Hf2Mn2Zn (Immm)

This crystal was built from Hf2Co2Zn (Immm; itself a constructed crystal) by replacing Co by Mn.

How was it computed?
We optimised the atoms and lattice with plane-wave r2SCAN in VASP, keeping the symmetry. For comparison we relaxed it with PBEsol (GPAW), the machine-learned potential SevenNet-l3i5 and vdW-DF-cx (VASP).

Computing times, on virtual CPUs of a shared AMD EPYC server
Method | k-points | One run
r2SCAN (VASP) | 11×11×11 | not given
PBEsol (GPAW) | 11×11×11 | 2.7 min on 8 CPUs
vdW-DF-cx (VASP) | 11×11×11 | not given
LAK (VASP) | 11×11×11 | not given
SevenNet-l3i5 | n/a | under 1 s on 1 CPU
PBEsol+DMFT (w2dynamics) | 10×10×10 | not given
One run is the wall time to compute the 5-atom cell from scratch, at fixed geometry with those k-points, plus any analysis of its bands, orbitals and charges, which differs between methods. DMFT's k-points and times are for primitive cells, which can have fewer atoms, and one run covers its bands and all the iterations of its loop.

The properties listed below are for a state with no moment on Mn. The formation energy's elemental references include antiferromagnetic fcc Mn. Optical values are for the mean permittivity over polarisations, from direct transitions, broadened by 0.1 eV or more, and lack excitons, local fields and phonons. They have a k-mesh of their own (20×20×20), which can leave them a few per cent off. Free electrons have Gaussian fillings of 0.2 eV here, and an assumed damping of 0.1 eV. In tests on known metals, the reflectance of orange or red light was typically 5 points off, but up to 30 in coloured ones such as copper and gold. In tests on known crystals, the index and extinction at 193 nm were typically 0.1 off, and at times 0.6. The density of states is a broadened average over interpolated bands, and can be 20% or more from the value at the Fermi level itself. A review of the runs doubts the formation energy from r2SCAN (VASP) and LAK (VASP), as a missing or small moment may come from starting with too little spin, or none.

What does the calculation predict?
Property | r2SCAN | PBEsol | SevenNet-l3i5 | vdW-DF-cx
Formation energy (eV/atom) | 0.099 | −0.102 | −0.141 | −0.124
Volume per atom (Å³) | 15.85 | 15.59 | 15.84 | 15.56
Reflectance at 589 nm (%) | 56.6 | 57.3 | n/a | n/a
Refractive index at 589 nm | 3.08 | 2.81 | n/a | n/a
Extinction coefficient at 193 nm | 2.07 | 2.05 | n/a | n/a
Bulk modulus (GPa) | n/a | n/a | 170 | n/a
Density of states at E_F (states/eV per atom) | 1.06 | 1.10 | n/a | 1.09

It has no band gap in r2SCAN, and the states at the Fermi level are mainly Mn d and Hf d. Dynamical mean-field theory (PBEsol+DMFT in w2dynamics; U = 6 eV and J = 0.76 eV on Mn d) describes the paramagnet at 600 K. Such results depend on U and J. The paramagnet is a Fermi liquid. It has a mass enhancement of 1.4 and no large unscreened d moment.

What is known of its stability?
At 0 K, SevenNet-l3i5 finds no imaginary vibration in a supercell of 40 atoms. In r2SCAN it is unstable against its elements.

Where are the atoms?
The crystal is orthorhombic (Immm). Its primitive cell in extended XYZ format, in Å:
5
Lattice="-1.99 2.581 3.8576 1.99 -2.581 3.8576 1.99 2.581 -3.8576" pbc="T T T"
Mn 0 1.559 0
Mn 0 3.603 0
Zn 1.99 0 0
Hf 0 0 2.264
Hf 0 0 5.452